Relaxed surfaces of RhCo2CuTe6 (P-31m)

Miller indices refer to the conventional cell with roughly a = 6.8 Å, c = 5.4 Å. A slab's termination, or an adsorbate's site, needn't be the most stable one. Unless it was free, the lattice is the bulk crystal's, which may come from another functional.

A (0001) slab with C added as an adsorbate (1 C, 8 Co, 4 Cu, 4 Rh and 24 Te atoms), relaxed in RPBE with the first 27 atoms held:
41
Lattice="6.8978 0 0 0 11.9473 0 0 0 25.4578" pbc="T T F"
Cu 0.007 0 6.218
Te 4.552 0 7.338
Te 1.176 2.037 7.34
Te 1.176 9.91 7.34
Te 4.623 3.945 7.372
Te 1.097 5.974 7.377
Te 4.623 8.003 7.372
Co 3.467 1.991 8.649
Co 3.467 9.956 8.649
Co 6.883 3.981 8.657
Rh 3.446 5.974 8.744
Co 6.883 7.967 8.657
Rh 0.005 0 8.872
Te 2.235 3.856 9.943
Te 5.892 5.974 9.932
Te 2.235 8.092 9.943
Te 2.453 0 9.992
Te 5.666 2.122 9.979
Te 5.666 9.825 9.979
Cu 3.38 5.974 11.426
Cu 0.069 0 11.532
Te 4.455 0 13.026
Te 1.214 2.118 13.014
Te 4.68 3.852 12.979
Te 0.996 5.974 12.966
Te 4.68 8.096 12.979
Te 1.214 9.829 13.014
Rh 3.463 5.918 14.085
Rh 0.034 0.098 14.249
Co 6.862 3.996 14.275
Co 0.015 7.945 14.293
Co 3.606 9.89 14.395
Co 3.17 1.666 14.604
C 1.763 0.569 14.973
Te 5.654 2.082 15.586
Te 5.815 5.98 15.614
Te 2.32 7.936 15.604
Te 5.903 9.894 15.609
Te 2.209 3.936 15.665
Te 3.073 11.531 16.322
Cu 3.475 5.914 16.756

A (0001) slab with C added as an adsorbate (1 C, 8 Co, 4 Cu, 4 Rh and 24 Te atoms), relaxed in RPBE with the first 27 atoms held:
41
Lattice="6.8978 0 0 0 11.9473 0 0 0 25.4578" pbc="T T F"
Cu 0.007 0 6.218
Te 4.552 0 7.338
Te 1.176 2.037 7.34
Te 1.176 9.91 7.34
Te 4.623 3.945 7.372
Te 1.097 5.974 7.377
Te 4.623 8.003 7.372
Co 3.467 1.991 8.649
Co 3.467 9.956 8.649
Co 6.883 3.981 8.657
Rh 3.446 5.974 8.744
Co 6.883 7.967 8.657
Rh 0.005 0 8.872
Te 2.235 3.856 9.943
Te 5.892 5.974 9.932
Te 2.235 8.092 9.943
Te 2.453 0 9.992
Te 5.666 2.122 9.979
Te 5.666 9.825 9.979
Cu 3.38 5.974 11.426
Cu 0.069 0 11.532
Te 4.455 0 13.026
Te 1.214 2.118 13.014
Te 4.68 3.852 12.979
Te 0.996 5.974 12.966
Te 4.68 8.096 12.979
Te 1.214 9.829 13.014
Rh 3.408 5.974 14.071
Co 0.006 4.049 14.22
Co 3.473 2.108 14.297
Co 6.871 7.914 14.296
Co 3.431 9.883 14.367
Rh 6.83 11.846 14.357
C 3.391 0.858 15.501
Te 2.173 3.947 15.621
Te 5.779 5.912 15.606
Te 2.25 7.911 15.609
Te 5.676 9.778 15.613
Te 5.395 1.484 16.026
Te 1.99 11.375 16.045
Cu 3.451 5.899 16.739

A (0001) slab with C added as an adsorbate (1 C, 8 Co, 4 Cu, 4 Rh and 24 Te atoms), relaxed in RPBE with the first 27 atoms held:
41
Lattice="6.8978 0 0 0 11.9473 0 0 0 25.4578" pbc="T T F"
Cu 0.007 0 6.218
Te 4.552 0 7.338
Te 1.176 2.037 7.34
Te 1.176 9.91 7.34
Te 4.623 3.945 7.372
Te 1.097 5.974 7.377
Te 4.623 8.003 7.372
Co 3.467 1.991 8.649
Co 3.467 9.956 8.649
Co 6.883 3.981 8.657
Rh 3.446 5.974 8.744
Co 6.883 7.967 8.657
Rh 0.005 0 8.872
Te 2.235 3.856 9.943
Te 5.892 5.974 9.932
Te 2.235 8.092 9.943
Te 2.453 0 9.992
Te 5.666 2.122 9.979
Te 5.666 9.825 9.979
Cu 3.38 5.974 11.426
Cu 0.069 0 11.532
Te 4.455 0 13.026
Te 1.214 2.118 13.014
Te 4.68 3.852 12.979
Te 0.996 5.974 12.966
Te 4.68 8.096 12.979
Te 1.214 9.829 13.014
Rh 3.383 6.079 14.2
Co 0.001 7.975 14.247
Co 3.428 1.813 14.34
Co 3.499 9.935 14.261
Rh 0.112 11.892 14.273
Co 6.891 4.048 14.443
C 4.587 2.139 15.57
Cu 4.218 3.985 15.608
Te 2.23 8.06 15.58
Te 5.741 9.901 15.573
Te 2.415 11.798 15.641
Te 5.785 6.129 15.72
Te 6.571 1.871 16.052
Te 1.849 4.782 16.102

A (0001) slab (8 Co, 4 Cu, 4 Rh and 24 Te atoms), relaxed in RPBE with the first 27 atoms held:
40
Lattice="6.8978 0 0 0 11.9473 0 0 0 25.4578" pbc="T T F"
Cu 0.007 0 6.218
Te 4.552 0 7.338
Te 1.176 2.037 7.34
Te 1.176 9.91 7.34
Te 4.623 3.945 7.372
Te 1.097 5.974 7.377
Te 4.623 8.003 7.372
Co 3.467 1.991 8.649
Co 3.467 9.956 8.649
Co 6.883 3.981 8.657
Rh 3.446 5.974 8.744
Co 6.883 7.967 8.657
Rh 0.005 0 8.872
Te 2.235 3.856 9.943
Te 5.892 5.974 9.932
Te 2.235 8.092 9.943
Te 2.453 0 9.992
Te 5.666 2.122 9.979
Te 5.666 9.825 9.979
Cu 3.38 5.974 11.426
Cu 0.069 0 11.532
Te 4.455 0 13.026
Te 1.214 2.118 13.014
Te 4.68 3.852 12.979
Te 0.996 5.974 12.966
Te 4.68 8.096 12.979
Te 1.214 9.829 13.014
Rh 3.444 5.974 14.085
Rh 0.003 0 14.215
Co 3.463 1.993 14.302
Co 6.88 3.982 14.309
Co 6.881 7.965 14.309
Co 3.463 9.954 14.302
Te 2.349 -0.001 15.58
Te 5.722 2.029 15.584
Te 2.272 3.935 15.617
Te 5.796 5.974 15.618
Te 2.273 8.01 15.618
Te 5.722 9.918 15.584
Cu 3.443 5.972 16.738

A (0001) slab with CH3 added as an adsorbate (1 C, 8 Co, 4 Cu, 3 H, 4 Rh and 24 Te atoms), relaxed in RPBE with the first 27 atoms held:
44
Lattice="6.8978 0 0 0 11.9473 0 0 0 25.4578" pbc="T T F"
Cu 0.007 0 6.218
Te 4.552 0 7.338
Te 1.176 2.037 7.34
Te 1.176 9.91 7.34
Te 4.623 3.945 7.372
Te 1.097 5.974 7.377
Te 4.623 8.003 7.372
Co 3.467 1.991 8.649
Co 3.467 9.956 8.649
Co 6.883 3.981 8.657
Rh 3.446 5.974 8.744
Co 6.883 7.967 8.657
Rh 0.005 0 8.872
Te 2.235 3.856 9.943
Te 5.892 5.974 9.932
Te 2.235 8.092 9.943
Te 2.453 0 9.992
Te 5.666 2.122 9.979
Te 5.666 9.825 9.979
Cu 3.38 5.974 11.426
Cu 0.069 0 11.532
Te 4.455 0 13.026
Te 1.214 2.118 13.014
Te 4.68 3.852 12.979
Te 0.996 5.974 12.966
Te 4.68 8.096 12.979
Te 1.214 9.829 13.014
Rh 0.007 0 14.217
Rh 3.445 5.974 14.2
Co 3.465 1.985 14.31
Co 6.883 3.976 14.313
Co 6.882 7.971 14.313
Co 3.466 9.963 14.31
Te 2.354 0 15.585
Te 5.727 2.029 15.579
Te 2.274 3.936 15.566
Te 5.796 5.973 15.555
Te 2.273 8.014 15.562
Te 5.727 9.919 15.579
Cu 3.453 5.981 16.901
C 3.478 6.012 18.854
H 3.994 5.113 19.216
H 2.443 6.027 19.221
H 4.01 6.913 19.188

A (0001) slab with CH3 added as an adsorbate (1 C, 8 Co, 4 Cu, 3 H, 4 Rh and 24 Te atoms), relaxed in RPBE with the first 27 atoms held:
44
Lattice="6.8978 0 0 0 11.9473 0 0 0 25.4578" pbc="T T F"
Cu 0.007 0 6.218
Te 4.552 0 7.338
Te 1.176 2.037 7.34
Te 1.176 9.91 7.34
Te 4.623 3.945 7.372
Te 1.097 5.974 7.377
Te 4.623 8.003 7.372
Co 3.467 1.991 8.649
Co 3.467 9.956 8.649
Co 6.883 3.981 8.657
Rh 3.446 5.974 8.744
Co 6.883 7.967 8.657
Rh 0.005 0 8.872
Te 2.235 3.856 9.943
Te 5.892 5.974 9.932
Te 2.235 8.092 9.943
Te 2.453 0 9.992
Te 5.666 2.122 9.979
Te 5.666 9.825 9.979
Cu 3.38 5.974 11.426
Cu 0.069 0 11.532
Te 4.455 0 13.026
Te 1.214 2.118 13.014
Te 4.68 3.852 12.979
Te 0.996 5.974 12.966
Te 4.68 8.096 12.979
Te 1.214 9.829 13.014
Rh 3.451 5.974 14.086
Rh 6.852 0 14.267
Co 3.473 2.02 14.346
Co 6.881 3.981 14.313
Co 6.881 7.967 14.313
Co 3.473 9.927 14.346
Te 2.329 0 15.518
Te 5.716 2.051 15.617
Te 2.275 3.96 15.622
Te 5.802 5.974 15.621
Te 2.275 7.988 15.622
Te 5.716 9.896 15.617
Cu 3.465 5.974 16.751
C 2.263 0 17.726
H 1.732 0.903 18.041
H 1.732 11.044 18.041
H 3.296 0 18.087
